Relaxed structures from a DFT study of S at the coincidence interface of Rh(111) with β-Si3N4(0001)

They can include metastable forms and reference structures, such as a clean host or a free molecule. Learned potentials proposed many of the starting structures, and made any amorphous part.

A slab (N96Rh125SSi72), relaxed in r2SCAN with the first 67 atoms held:
294
Lattice="13.4368 0 0 -6.7184 11.6366 0 0 0 34" pbc="T T F"
N 11.208 1.063 15.329
N 2.041 1.396 15.323
N 6.912 1.42 15.329
N 4.489 4.951 15.323
N 0.187 5.293 15.323
N 8.804 5.268 15.328
N -2.246 8.872 15.328
N 6.876 9.137 15.328
N 2.033 9.157 15.329
Si 5.164 1.599 15.392
Si -1.199 2.487 15.392
Si 9.484 3.669 15.429
Si -1.53 5.523 15.445
Si 5.546 6.323 15.445
Si 2.751 7.554 15.392
Si 5.152 9.348 15.429
Si -1.201 10.26 15.429
Si -4.018 11.432 15.445
N -2.229 3.907 15.501
N 4.496 7.736 15.501
N -2.269 11.634 15.501
N 2.239 3.88 16.629
N 8.957 0.001 16.717
Si 1.521 2.249 16.732
N -0.155 2.424 16.71
N 4.697 2.535 16.71
Si 4.01 4.074 16.732
Si 1.185 5.317 16.732
N 2.175 6.682 16.71
N -4.48 7.759 16.713
Si 10.708 0.245 16.761
Si 7.87 1.396 16.761
N 9.006 2.753 16.848
Si 8.342 6.039 16.802
N 6.59 6.101 16.846
N -1.86 6.539 16.846
Si -2.683 8.087 16.802
Si 7.775 9.151 16.802
Si 1.574 9.999 16.761
N 4.597 10.22 16.848
N -0.169 10.304 16.848
N -4.733 10.638 16.846
Rh 6.217 4.757 18.527
Rh -0.51 6.887 18.527
Rh -5.709 11.633 18.527
Rh 10.272 2.327 18.563
Rh 8.904 4.658 18.646
Rh -1.767 9.263 18.646
Rh 3.595 9.336 18.563
Rh 6.298 9.356 18.646
Rh -0.433 11.614 18.563
Rh -0.466 2.344 18.696
Rh 4.921 2.306 18.696
Rh 2.261 6.99 18.696
Rh 3.647 0.03 18.823
Rh 8.957 0.001 18.842
Rh 11.728 0.05 18.779
Rh 7.529 2.376 18.779
Rh -1.799 4.586 18.823
Rh -3.114 6.835 18.813
Rh 4.869 7.025 18.823
Rh 7.474 7.038 18.813
Rh 0.896 9.214 18.779
Rh -4.362 9.404 18.813
Rh 2.267 2.317 18.878
Rh 0.871 4.637 18.878
Rh 3.578 4.686 18.878
S 8.132 2.22 5.44
N 4.568 0.04 6.508
N 11.082 3.805 6.481
N 4.487 7.742 6.505
N 11.259 0.958 6.69
N 2.102 1.444 6.702
N 7.019 1.656 6.702
Si 9.241 3.714 6.728
N 4.502 4.903 6.705
N 0.117 5.226 6.742
N 8.692 5.248 6.736
N -2.256 8.828 6.716
N 2.022 9.169 6.703
N 6.942 9.181 6.703
Si 5.362 1.524 6.921
Si 11.961 2.38 6.922
Si 2.794 7.784 6.944
Si 2.837 0.047 6.962
Si -1.48 5.228 6.962
Si 5.322 6.261 6.956
Si 5.362 9.194 6.95
Si -1.394 10.148 6.955
Si 10.731 0.165 8.055
Si 1.515 2.28 8.052
N -0.249 2.486 8.136
N 2.234 3.878 8.088
Si 3.972 4.088 8.073
Si 1.163 5.279 8.055
Si 8.273 6.135 8.059
N 2.272 6.694 8.148
N -4.479 7.762 8.095
Si -2.744 7.93 8.069
Si 7.931 9.168 8.062
Si 1.544 10.021 8.07
N 2.247 11.627 8.08
Si 8.008 1.423 8.186
N 4.708 2.431 8.172
N 8.995 2.824 8.227
N -2.083 6.29 8.173
N 6.489 6.396 8.186
N 4.653 10.148 8.174
N -0.218 10.306 8.169
N -4.413 10.594 8.158
N 11.231 0.983 9.578
N 1.965 1.419 9.577
N 6.947 1.432 9.593
Si 5.2 1.598 9.647
Si -1.207 2.433 9.614
Si 9.445 3.727 9.621
N -2.226 3.878 9.579
N 4.504 4.877 9.59
N 0.238 5.348 9.591
N 8.697 5.306 9.602
Si -1.512 5.494 9.635
Si 5.516 6.318 9.643
Si 2.708 7.572 9.623
N 4.471 7.749 9.578
N -2.2 8.749 9.585
N 1.962 9.167 9.585
N 6.964 9.231 9.587
Si 5.212 9.359 9.64
Si -1.212 10.192 9.64
Si -4.016 11.467 9.638
N -2.248 11.632 9.571
N 8.958 0 11.028
Si 10.709 0.182 11.022
Si 7.934 1.425 11.044
Si 1.523 2.272 11.022
N -0.226 2.446 11.045
N 2.237 3.877 11.037
Si 3.98 4.07 11.03
Si 1.199 5.296 11.026
Si 8.252 6.155 11.033
N -4.476 7.763 11.046
Si -2.731 7.943 11.031
Si 7.923 9.175 11.031
Si 1.527 10.031 11.026
N 4.706 2.457 11.055
N 8.954 2.855 11.064
N -2.01 6.34 11.07
N 6.495 6.334 11.073
N 2.234 6.723 11.052
N -0.227 10.214 11.064
N 4.704 10.208 11.065
N -4.486 10.607 11.065
N 11.215 1.022 12.47
N 1.997 1.409 12.47
N 6.942 1.444 12.477
Si 5.188 1.606 12.502
Si -1.205 2.461 12.49
Si 9.45 3.695 12.511
N -2.241 3.883 12.521
N 4.501 4.904 12.474
N 0.219 5.324 12.475
N 8.722 5.294 12.484
Si -1.531 5.493 12.52
Si 5.523 6.337 12.522
Si 2.732 7.569 12.495
N 4.481 7.755 12.521
N -2.223 8.788 12.479
N 1.995 9.171 12.472
N 6.939 9.199 12.479
Si 5.189 9.362 12.514
Si -1.206 10.218 12.515
Si -3.994 11.446 12.52
N -2.243 11.635 12.516
N 8.958 0.001 13.938
Si 10.707 0.185 13.91
Si 7.927 1.425 13.915
Si 1.522 2.268 13.907
N -0.227 2.451 13.922
N 4.706 2.459 13.926
N 2.239 3.879 13.927
Si 3.99 4.067 13.91
Si 1.201 5.304 13.908
Si 8.259 6.146 13.924
N 2.235 6.728 13.925
N -4.479 7.76 13.949
Si -2.733 7.959 13.923
Si 7.91 9.171 13.923
Si 1.524 10.031 13.911
N 8.962 2.844 13.958
N 6.509 6.32 13.966
N -2.008 6.359 13.965
N -0.224 10.222 13.956
N 4.697 10.212 13.957
N -4.502 10.6 13.963
Rh 11.618 1.544 20.849
Rh 2.249 8.555 20.85
Rh 0.89 1.523 20.922
Rh 6.285 1.526 20.85
Rh 4.947 3.884 20.921
Rh 0.877 6.217 20.921
Rh 8.921 6.185 20.913
Rh -3.104 8.507 20.913
Rh 4.915 8.554 20.948
Rh 7.617 8.568 20.912
Rh 3.631 1.539 20.979
Rh 8.952 1.555 20.958
Rh -0.479 3.836 20.979
Rh 2.238 3.872 21.031
Rh 7.598 3.89 20.963
Rh 10.286 3.852 20.951
Rh -1.786 6.183 20.962
Rh 3.564 6.248 20.979
Rh 6.25 6.204 20.963
Rh -0.454 8.507 20.963
Rh 0.888 10.848 20.957
Rh -4.467 10.872 20.963
Rh -1.767 10.854 20.953
Rh 3.592 10.856 20.96
Rh 6.292 10.862 20.966
Rh -0.441 0.77 23.133
Rh 2.243 0.772 23.148
Rh 4.942 0.77 23.14
Rh 7.616 0.773 23.128
Rh 10.302 0.766 23.127
Rh 6.266 3.103 23.133
Rh 8.947 3.103 23.143
Rh 11.636 3.082 23.142
Rh -0.45 5.418 23.148
Rh 4.921 5.426 23.148
Rh 10.289 5.415 23.13
Rh 0.89 7.745 23.133
Rh 3.573 7.766 23.14
Rh 6.268 7.766 23.128
Rh 8.957 7.751 23.092
Rh -3.122 10.072 23.131
Rh -0.45 10.066 23.143
Rh 2.233 10.077 23.128
Rh 4.938 10.085 23.145
Rh 0.886 3.098 23.165
Rh 3.585 3.089 23.166
Rh 2.244 5.432 23.164
Rh 7.595 5.433 23.151
Rh -1.791 7.732 23.151
Rh -5.807 10.089 23.154
Rh -0.459 2.316 25.311
Rh 2.241 2.319 25.338
Rh 4.934 2.314 25.311
Rh 7.61 2.315 25.323
Rh 10.294 2.316 25.303
Rh -1.799 4.642 25.323
Rh 0.894 4.644 25.337
Rh 3.58 4.648 25.335
Rh 6.267 4.641 25.322
Rh 8.953 4.646 25.318
Rh -3.144 6.971 25.297
Rh -0.444 6.975 25.322
Rh 2.241 6.985 25.31
Rh 4.924 6.981 25.323
Rh 7.614 6.984 25.297
Rh -4.472 9.296 25.299
Rh -1.79 9.298 25.319
Rh 0.9 9.302 25.323
Rh 3.583 9.308 25.303
Rh 6.271 9.303 25.319
Rh -5.828 11.633 25.323
Rh -3.129 11.625 25.323
Rh -0.444 11.626 25.303
Rh 2.239 11.628 25.311
Rh 4.924 11.633 25.323
Rh 0.894 1.546 27.474
Rh 3.587 1.542 27.478
Rh 6.271 1.542 27.471
Rh 8.954 1.543 27.469
Rh 11.639 1.549 27.47
Rh -0.456 3.872 27.48
Rh 2.238 3.875 27.491
Rh 4.926 3.874 27.474
Rh 7.611 3.876 27.476
Rh 10.298 3.875 27.474
Rh -1.791 6.204 27.459
Rh 0.896 6.203 27.473
Rh 3.584 6.207 27.478
Rh 6.271 6.201 27.459
Rh 8.956 6.204 27.459
Rh -3.139 8.526 27.46
Rh -0.449 8.527 27.478
Rh 2.242 8.531 27.47
Rh 4.926 8.53 27.474
Rh 7.617 8.527 27.462
Rh -4.483 10.856 27.461
Rh -1.791 10.854 27.474
Rh 0.899 10.856 27.47
Rh 3.58 10.86 27.471
Rh 6.27 10.857 27.477

A slab (N96Rh124SSi72), relaxed in r2SCAN with the first 67 atoms held:
293
Lattice="13.4368 0 0 -6.7184 11.6366 0 0 0 34" pbc="T T F"
N 11.208 1.063 15.329
N 2.041 1.396 15.323
N 6.912 1.42 15.329
N 4.489 4.951 15.323
N 0.187 5.293 15.323
N 8.804 5.268 15.328
N -2.246 8.872 15.328
N 6.876 9.137 15.328
N 2.033 9.157 15.329
Si 5.164 1.599 15.392
Si -1.199 2.487 15.392
Si 9.484 3.669 15.429
Si -1.53 5.523 15.445
Si 5.546 6.323 15.445
Si 2.751 7.554 15.392
Si 5.152 9.348 15.429
Si -1.201 10.26 15.429
Si -4.018 11.432 15.445
N -2.229 3.907 15.501
N 4.496 7.736 15.501
N -2.269 11.634 15.501
N 2.239 3.88 16.629
N 8.957 0.001 16.717
Si 1.521 2.249 16.732
N -0.155 2.424 16.71
N 4.697 2.535 16.71
Si 4.01 4.074 16.732
Si 1.185 5.317 16.732
N 2.175 6.682 16.71
N -4.48 7.759 16.713
Si 10.708 0.245 16.761
Si 7.87 1.396 16.761
N 9.006 2.753 16.848
Si 8.342 6.039 16.802
N 6.59 6.101 16.846
N -1.86 6.539 16.846
Si -2.683 8.087 16.802
Si 7.775 9.151 16.802
Si 1.574 9.999 16.761
N 4.597 10.22 16.848
N -0.169 10.304 16.848
N -4.733 10.638 16.846
Rh 6.217 4.757 18.527
Rh -0.51 6.887 18.527
Rh -5.709 11.633 18.527
Rh 10.272 2.327 18.563
Rh 8.904 4.658 18.646
Rh -1.767 9.263 18.646
Rh 3.595 9.336 18.563
Rh 6.298 9.356 18.646
Rh -0.433 11.614 18.563
Rh -0.466 2.344 18.696
Rh 4.921 2.306 18.696
Rh 2.261 6.99 18.696
Rh 3.647 0.03 18.823
Rh 8.957 0.001 18.842
Rh 11.728 0.05 18.779
Rh 7.529 2.376 18.779
Rh -1.799 4.586 18.823
Rh -3.114 6.835 18.813
Rh 4.869 7.025 18.823
Rh 7.474 7.038 18.813
Rh 0.896 9.214 18.779
Rh -4.362 9.404 18.813
Rh 2.267 2.317 18.878
Rh 0.871 4.637 18.878
Rh 3.578 4.686 18.878
N 4.478 -0.001 6.501
N 11.195 3.881 6.501
N 4.48 7.76 6.501
N 11.189 1.039 6.701
N 2.023 1.425 6.703
N 6.942 1.414 6.701
N 4.473 4.921 6.703
N 0.22 5.294 6.703
N 8.74 5.308 6.707
N -2.248 8.796 6.707
N 2.022 9.186 6.701
N 6.943 9.172 6.707
Si 5.361 1.446 6.943
Si 12.006 2.394 6.943
Si 2.786 7.801 6.943
Si 2.787 0.04 6.951
Si 9.504 3.922 6.95
Si -1.36 5.325 6.951
Si 5.29 6.274 6.951
Si 5.362 9.204 6.95
Si -1.43 10.15 6.95
N 8.957 0.001 8.095
Si 10.698 0.184 8.064
Si 7.929 1.417 8.064
Si 1.528 2.28 8.064
N 2.239 3.88 8.096
Si 3.98 4.064 8.064
Si 1.209 5.296 8.064
Si 8.245 6.16 8.071
N -4.48 7.759 8.104
Si -2.739 7.942 8.071
Si 7.929 9.175 8.071
Si 1.527 10.039 8.064
N 4.666 2.42 8.159
N -0.239 2.508 8.159
N 9.008 2.833 8.166
N -2.054 6.299 8.169
N 6.48 6.388 8.169
N 2.29 6.712 8.159
N 4.666 10.178 8.166
N -0.239 10.266 8.166
N -4.428 10.59 8.169
N 4.478 0.001 9.572
N 11.226 0.994 9.583
N 1.965 1.417 9.584
N 6.963 1.469 9.583
Si 5.214 1.614 9.627
Si -1.211 2.436 9.627
Si 9.432 3.71 9.636
N -2.241 3.88 9.572
N 4.508 4.874 9.584
N 0.243 5.348 9.584
N 8.683 5.297 9.59
Si -1.506 5.494 9.639
Si 5.509 6.316 9.639
Si 2.714 7.59 9.627
N 4.479 7.759 9.572
N -2.21 8.752 9.59
N 1.964 9.177 9.583
N 6.962 9.227 9.59
Si 5.214 9.372 9.636
Si -1.211 10.194 9.636
Si -4.005 11.467 9.639
N 8.957 0.001 11.035
Si 10.702 0.185 11.024
Si 7.925 1.42 11.024
Si 1.527 2.274 11.025
N 2.239 3.88 11.038
Si 3.985 4.066 11.025
Si 1.204 5.3 11.025
Si 8.246 6.154 11.032
N -4.48 7.759 11.044
Si -2.735 7.946 11.033
Si 7.923 9.177 11.033
Si 1.526 10.034 11.024
N -0.227 2.454 11.05
N 4.707 2.458 11.05
N 8.956 2.849 11.064
N -2.013 6.338 11.067
N 6.493 6.333 11.067
N 2.237 6.728 11.05
N -0.227 10.213 11.063
N 4.706 10.214 11.063
N -4.483 10.606 11.067
N 4.475 -0.001 12.518
N 11.214 1.024 12.472
N 1.995 1.408 12.472
N 6.943 1.444 12.472
Si 5.189 1.607 12.495
Si -1.205 2.461 12.495
Si 9.451 3.693 12.513
N -2.24 3.884 12.518
N 4.502 4.904 12.472
N 0.22 5.328 12.472
N 8.719 5.291 12.48
Si -1.53 5.494 12.521
Si 5.521 6.337 12.521
Si 2.732 7.572 12.495
N 4.481 7.757 12.518
N -2.223 8.787 12.48
N 1.996 9.172 12.472
N 6.939 9.199 12.48
Si 5.189 9.364 12.513
Si -1.205 10.22 12.513
Si -3.993 11.445 12.521
N 8.957 0.001 13.94
Si 10.706 0.185 13.911
Si 7.924 1.424 13.911
Si 1.523 2.269 13.908
N -0.227 2.453 13.924
N 4.707 2.458 13.924
N 2.239 3.88 13.927
Si 3.992 4.066 13.908
Si 1.202 5.305 13.908
Si 8.258 6.146 13.923
N 2.236 6.729 13.924
N -4.48 7.759 13.946
Si -2.734 7.96 13.924
Si 7.91 9.171 13.924
Si 1.524 10.032 13.911
N 8.962 2.843 13.956
N 6.509 6.32 13.964
N -2.009 6.358 13.964
N -0.225 10.221 13.956
N 4.697 10.213 13.956
N -4.502 10.599 13.964
Rh 6.284 1.527 20.85
Rh 11.619 1.544 20.849
Rh 2.249 8.557 20.847
Rh 0.89 1.524 20.925
Rh 4.943 3.881 20.924
Rh 0.877 6.221 20.917
Rh 8.922 6.185 20.912
Rh -3.105 8.508 20.911
Rh 4.916 8.555 20.945
Rh 7.616 8.568 20.909
Rh 3.627 1.542 20.983
Rh 8.952 1.556 20.957
Rh -0.475 3.834 20.98
Rh 2.237 3.872 21.039
Rh 7.596 3.888 20.963
Rh 10.287 3.85 20.952
Rh -1.78 6.181 20.969
Rh 3.56 6.249 20.973
Rh 6.245 6.199 20.967
Rh -0.456 8.511 20.96
Rh -4.468 10.874 20.965
Rh -1.769 10.856 20.953
Rh 0.887 10.85 20.956
Rh 3.593 10.858 20.959
Rh 6.291 10.862 20.965
Rh -0.44 0.775 23.136
Rh 4.935 0.778 23.145
Rh 7.612 0.777 23.127
Rh 10.3 0.768 23.126
Rh 6.263 3.106 23.134
Rh 8.947 3.104 23.142
Rh 11.637 3.086 23.144
Rh -0.456 5.425 23.137
Rh 4.928 5.433 23.131
Rh 10.287 5.42 23.128
Rh 0.887 7.749 23.125
Rh -4.479 7.758 23.095
Rh 3.574 7.769 23.13
Rh 6.27 7.772 23.126
Rh -3.124 10.082 23.134
Rh -0.453 10.073 23.142
Rh 2.232 10.082 23.124
Rh 4.938 10.087 23.143
Rh 2.24 0.778 23.158
Rh 0.886 3.099 23.176
Rh 3.58 3.091 23.182
Rh 2.244 5.433 23.163
Rh 7.599 5.436 23.151
Rh -1.794 7.74 23.151
Rh -5.806 10.095 23.152
Rh 3.58 0.002 25.339
Rh -0.468 2.322 25.309
Rh 4.934 2.327 25.32
Rh 7.607 2.318 25.32
Rh 10.292 2.317 25.303
Rh -1.793 4.642 25.331
Rh 6.272 4.649 25.315
Rh 8.959 4.649 25.313
Rh 0.893 4.673 25.328
Rh 3.586 4.675 25.339
Rh -3.141 6.969 25.299
Rh -0.45 6.983 25.313
Rh 2.243 6.993 25.304
Rh 4.93 6.983 25.308
Rh 7.618 6.982 25.294
Rh -4.472 9.298 25.296
Rh -1.796 9.306 25.314
Rh 0.896 9.308 25.314
Rh 3.581 9.31 25.295
Rh 6.273 9.3 25.311
Rh -5.834 11.623 25.327
Rh -0.45 11.632 25.303
Rh 2.235 11.63 25.308
Rh 4.923 11.634 25.32
Rh 2.234 2.379 25.419
Rh 0.784 1.41 27.534
Rh 3.624 1.521 27.533
Rh 6.264 1.535 27.477
Rh 8.95 1.542 27.467
Rh 11.612 1.532 27.474
Rh -0.389 3.877 27.495
Rh 4.963 3.895 27.463
Rh 7.618 3.873 27.475
Rh 10.297 3.867 27.472
Rh -1.781 6.189 27.457
Rh 3.597 6.238 27.454
Rh 6.276 6.196 27.453
Rh 8.964 6.196 27.461
Rh 0.888 6.263 27.45
Rh -3.14 8.515 27.456
Rh -0.45 8.526 27.475
Rh 2.24 8.543 27.466
Rh 4.912 8.505 27.471
Rh 7.618 8.512 27.455
Rh -4.488 10.817 27.463
Rh -1.783 10.827 27.478
Rh 6.227 10.778 27.48
Rh 0.896 10.862 27.465
Rh 3.567 10.863 27.465
S 2.03 3.282 27.619

A slab (N96Rh125SSi72), relaxed in r2SCAN with the first 67 atoms held:
294
Lattice="13.4368 0 0 -6.7184 11.6366 0 0 0 34" pbc="T T F"
N 11.208 1.063 15.329
N 2.041 1.396 15.323
N 6.912 1.42 15.329
N 4.489 4.951 15.323
N 0.187 5.293 15.323
N 8.804 5.268 15.328
N -2.246 8.872 15.328
N 6.876 9.137 15.328
N 2.033 9.157 15.329
Si 5.164 1.599 15.392
Si -1.199 2.487 15.392
Si 9.484 3.669 15.429
Si -1.53 5.523 15.445
Si 5.546 6.323 15.445
Si 2.751 7.554 15.392
Si 5.152 9.348 15.429
Si -1.201 10.26 15.429
Si -4.018 11.432 15.445
N -2.229 3.907 15.501
N 4.496 7.736 15.501
N -2.269 11.634 15.501
N 2.239 3.88 16.629
N 8.957 0.001 16.717
Si 1.521 2.249 16.732
N -0.155 2.424 16.71
N 4.697 2.535 16.71
Si 4.01 4.074 16.732
Si 1.185 5.317 16.732
N 2.175 6.682 16.71
N -4.48 7.759 16.713
Si 10.708 0.245 16.761
Si 7.87 1.396 16.761
N 9.006 2.753 16.848
Si 8.342 6.039 16.802
N 6.59 6.101 16.846
N -1.86 6.539 16.846
Si -2.683 8.087 16.802
Si 7.775 9.151 16.802
Si 1.574 9.999 16.761
N 4.597 10.22 16.848
N -0.169 10.304 16.848
N -4.733 10.638 16.846
Rh 6.217 4.757 18.527
Rh -0.51 6.887 18.527
Rh -5.709 11.633 18.527
Rh 10.272 2.327 18.563
Rh 8.904 4.658 18.646
Rh -1.767 9.263 18.646
Rh 3.595 9.336 18.563
Rh 6.298 9.356 18.646
Rh -0.433 11.614 18.563
Rh -0.466 2.344 18.696
Rh 4.921 2.306 18.696
Rh 2.261 6.99 18.696
Rh 3.647 0.03 18.823
Rh 8.957 0.001 18.842
Rh 11.728 0.05 18.779
Rh 7.529 2.376 18.779
Rh -1.799 4.586 18.823
Rh -3.114 6.835 18.813
Rh 4.869 7.025 18.823
Rh 7.474 7.038 18.813
Rh 0.896 9.214 18.779
Rh -4.362 9.404 18.813
Rh 2.267 2.317 18.878
Rh 0.871 4.637 18.878
Rh 3.578 4.686 18.878
S 3.039 5.625 5.552
N 11.162 3.857 6.5
N -2.242 11.62 6.498
N 4.528 7.856 6.552
N 11.178 1.024 6.698
N 2.031 1.41 6.705
N 6.934 1.403 6.694
N 4.335 5.136 6.699
N 8.727 5.283 6.712
Si 2.71 7.541 6.737
N -2.27 8.789 6.704
N 1.983 9.009 6.692
N 6.962 9.221 6.713
N 0.158 5.25 6.753
Si 5.353 1.428 6.933
Si 11.992 2.38 6.941
Si 9.478 3.887 6.948
Si -1.421 10.126 6.939
Si 2.786 0.019 6.951
Si -1.419 5.309 6.972
Si 5.357 6.452 6.957
Si 5.379 9.272 6.971
Si 1.552 9.945 8.004
Si 10.681 0.179 8.069
Si 7.927 1.37 8.054
Si 1.507 2.254 8.062
N 4.684 2.475 8.121
N 2.208 3.863 8.089
Si 3.909 4.075 8.111
Si 1.182 5.306 8.086
Si 8.27 6.141 8.082
N 8.944 7.752 8.107
Si -2.751 7.943 8.077
Si 7.931 9.18 8.081
N -0.23 10.244 8.148
N 2.23 11.587 8.056
N -0.252 2.483 8.158
N 8.994 2.802 8.17
N -2.093 6.294 8.189
N 6.488 6.313 8.183
N 2.284 6.67 8.209
N 4.679 10.206 8.197
N -4.418 10.583 8.183
N 4.486 0.019 9.55
N 11.201 1.002 9.586
N 1.965 1.415 9.584
N 6.962 1.458 9.574
Si 5.222 1.63 9.613
Si -1.221 2.429 9.628
Si 9.428 3.69 9.636
N 11.188 3.872 9.57
N 4.498 4.875 9.575
N 0.225 5.335 9.605
N 8.688 5.283 9.596
Si -1.518 5.487 9.649
Si 2.707 7.578 9.604
N 4.487 7.75 9.581
N -2.217 8.759 9.59
N 1.972 9.165 9.574
N 6.961 9.216 9.596
Si 5.208 9.367 9.647
Si -1.2 10.197 9.618
Si -3.997 11.468 9.642
Si 5.501 6.318 9.656
Si 10.696 0.183 11.026
Si 7.922 1.411 11.021
Si 1.521 2.273 11.025
N -0.232 2.445 11.049
N 4.711 2.465 11.04
N 2.234 3.88 11.033
Si 3.977 4.065 11.032
Si 1.202 5.31 11.032
Si 8.251 6.147 11.036
N 8.957 7.754 11.044
Si -2.734 7.947 11.033
Si 7.924 9.174 11.035
Si 1.527 10.025 11.005
N 2.235 11.632 11.026
N 8.95 2.842 11.067
N -2.019 6.337 11.075
N 6.495 6.318 11.07
N 2.241 6.728 11.056
N -0.228 10.211 11.053
N 4.706 10.215 11.072
N -4.478 10.604 11.067
N 4.475 0 12.509
N 11.209 1.023 12.473
N 1.996 1.409 12.471
N 6.941 1.442 12.469
Si 5.189 1.606 12.49
Si -1.207 2.458 12.495
Si 9.45 3.688 12.513
N -2.241 3.881 12.517
N 4.501 4.904 12.47
N 0.219 5.327 12.479
N 8.72 5.287 12.483
Si -1.531 5.493 12.524
Si 5.521 6.339 12.525
Si 2.73 7.572 12.492
N 4.484 7.757 12.523
N -2.223 8.788 12.48
N 1.995 9.173 12.466
N 6.941 9.198 12.482
Si 5.189 9.364 12.517
Si -1.203 10.219 12.505
Si -3.992 11.445 12.521
N 8.956 0 13.939
Si 10.704 0.184 13.912
Si 7.923 1.422 13.91
Si 1.523 2.269 13.908
N -0.227 2.451 13.924
N 4.707 2.458 13.92
N 2.239 3.88 13.926
Si 3.991 4.065 13.909
Si 1.203 5.308 13.91
Si 8.259 6.145 13.925
N 2.237 6.73 13.926
N -4.479 7.759 13.947
Si -2.732 7.96 13.924
Si 7.911 9.171 13.925
Si 1.523 10.03 13.906
N 8.961 2.842 13.957
N 6.51 6.318 13.965
N -2.01 6.358 13.966
N -0.226 10.221 13.953
N 4.698 10.213 13.959
N -4.501 10.6 13.964
Rh 11.618 1.544 20.849
Rh 2.249 8.555 20.85
Rh 0.89 1.524 20.922
Rh 6.286 1.527 20.851
Rh 4.947 3.885 20.922
Rh 0.877 6.217 20.921
Rh 8.921 6.185 20.914
Rh -3.104 8.508 20.913
Rh 4.916 8.554 20.949
Rh 7.617 8.569 20.913
Rh 3.631 1.54 20.979
Rh 8.952 1.556 20.958
Rh -0.479 3.837 20.979
Rh 2.238 3.872 21.032
Rh 7.598 3.89 20.963
Rh 10.287 3.852 20.952
Rh -1.786 6.183 20.962
Rh 3.565 6.249 20.979
Rh 6.25 6.205 20.963
Rh -0.454 8.508 20.964
Rh 0.889 10.849 20.957
Rh -4.467 10.873 20.963
Rh -1.767 10.855 20.953
Rh 3.593 10.857 20.961
Rh 6.292 10.863 20.966
Rh -0.441 0.771 23.133
Rh 2.244 0.773 23.149
Rh 4.942 0.772 23.14
Rh 7.616 0.775 23.129
Rh 10.303 0.767 23.128
Rh 6.266 3.104 23.134
Rh 8.947 3.104 23.144
Rh 11.637 3.083 23.143
Rh -0.449 5.419 23.149
Rh 4.921 5.428 23.148
Rh 10.289 5.416 23.131
Rh 0.89 7.746 23.134
Rh 3.574 7.767 23.14
Rh 6.268 7.768 23.129
Rh 8.957 7.752 23.093
Rh -3.122 10.074 23.131
Rh -0.45 10.067 23.144
Rh 2.234 10.079 23.129
Rh 4.938 10.086 23.145
Rh 0.886 3.099 23.166
Rh 3.585 3.09 23.167
Rh 2.244 5.433 23.165
Rh 7.595 5.434 23.152
Rh -1.791 7.733 23.152
Rh -5.806 10.09 23.155
Rh -0.458 2.318 25.312
Rh 2.241 2.321 25.338
Rh 4.934 2.315 25.312
Rh 7.611 2.316 25.323
Rh 10.294 2.318 25.304
Rh -1.798 4.643 25.324
Rh 0.894 4.646 25.338
Rh 3.58 4.65 25.337
Rh 6.268 4.643 25.323
Rh 8.953 4.648 25.319
Rh -3.144 6.972 25.298
Rh -0.443 6.976 25.323
Rh 2.241 6.986 25.311
Rh 4.925 6.983 25.323
Rh 7.614 6.986 25.297
Rh -4.472 9.298 25.3
Rh -1.789 9.3 25.32
Rh 0.9 9.303 25.324
Rh 3.584 9.31 25.304
Rh 6.272 9.305 25.32
Rh -5.828 11.634 25.324
Rh -3.129 11.627 25.324
Rh -0.444 11.628 25.304
Rh 2.239 11.629 25.312
Rh 4.924 11.635 25.324
Rh 0.894 1.547 27.476
Rh 3.587 1.544 27.479
Rh 6.271 1.543 27.472
Rh 8.954 1.545 27.47
Rh 11.64 1.551 27.471
Rh -0.455 3.873 27.481
Rh 2.239 3.876 27.492
Rh 4.926 3.875 27.475
Rh 7.612 3.877 27.477
Rh 10.298 3.877 27.475
Rh -1.791 6.205 27.46
Rh 0.896 6.205 27.474
Rh 3.584 6.208 27.479
Rh 6.272 6.202 27.46
Rh 8.956 6.206 27.46
Rh -3.139 8.528 27.462
Rh -0.449 8.528 27.479
Rh 2.243 8.533 27.471
Rh 4.927 8.532 27.475
Rh 7.617 8.528 27.463
Rh -4.483 10.858 27.462
Rh -1.791 10.856 27.476
Rh 0.899 10.858 27.471
Rh 3.581 10.862 27.472
Rh 6.271 10.859 27.478
